Relaxed structures: P63/mmc Zn(0001) on P63/mmc Ru(0001)

1 cell of Zn(0001) on 1 of Ru(0001), with [1-210] along [11-20]; the film is strained by +2.7% and +2.7% in the plane and −5.9% along its normal. The learned potential PET-MAD placed the film on the substrate, for up to three pairs of terminations. DFT then relaxed up to 6 Å on each side of the interface, with the rest of the substrate held and the rest of the film rigid, and the same atoms of each slab alone.

The interface (Ru6Zn5), relaxed in r2SCAN+rVV10:
11
Lattice="2.6992 0 0 -1.3496 2.3375 0 0 0 34.56" pbc="T T F"
Ru 0.001 1.557 6.537
Ru 1.35 0.779 8.59
Ru -0.001 1.557 10.741
Ru 1.343 0.782 12.879
Ru -0.004 1.56 14.994
Ru 1.341 0.783 17.057
Zn -0.009 1.564 19.213
Zn 1.343 0.783 21.395
Zn -0.011 1.566 23.605
Zn 1.337 0.785 25.81
Zn -0.016 1.564 28.104

The strained slab of P63/mmc Zn(0001) alone (Zn5), relaxed in r2SCAN+rVV10:
5
Lattice="2.6992 0 0 -1.3496 2.3375 0 0 0 22.4" pbc="T T F"
Zn 0.004 1.554 6.614
Zn 1.358 0.774 8.941
Zn 0.007 1.553 11.199
Zn 1.356 0.773 13.404
Zn 0.002 1.552 15.698
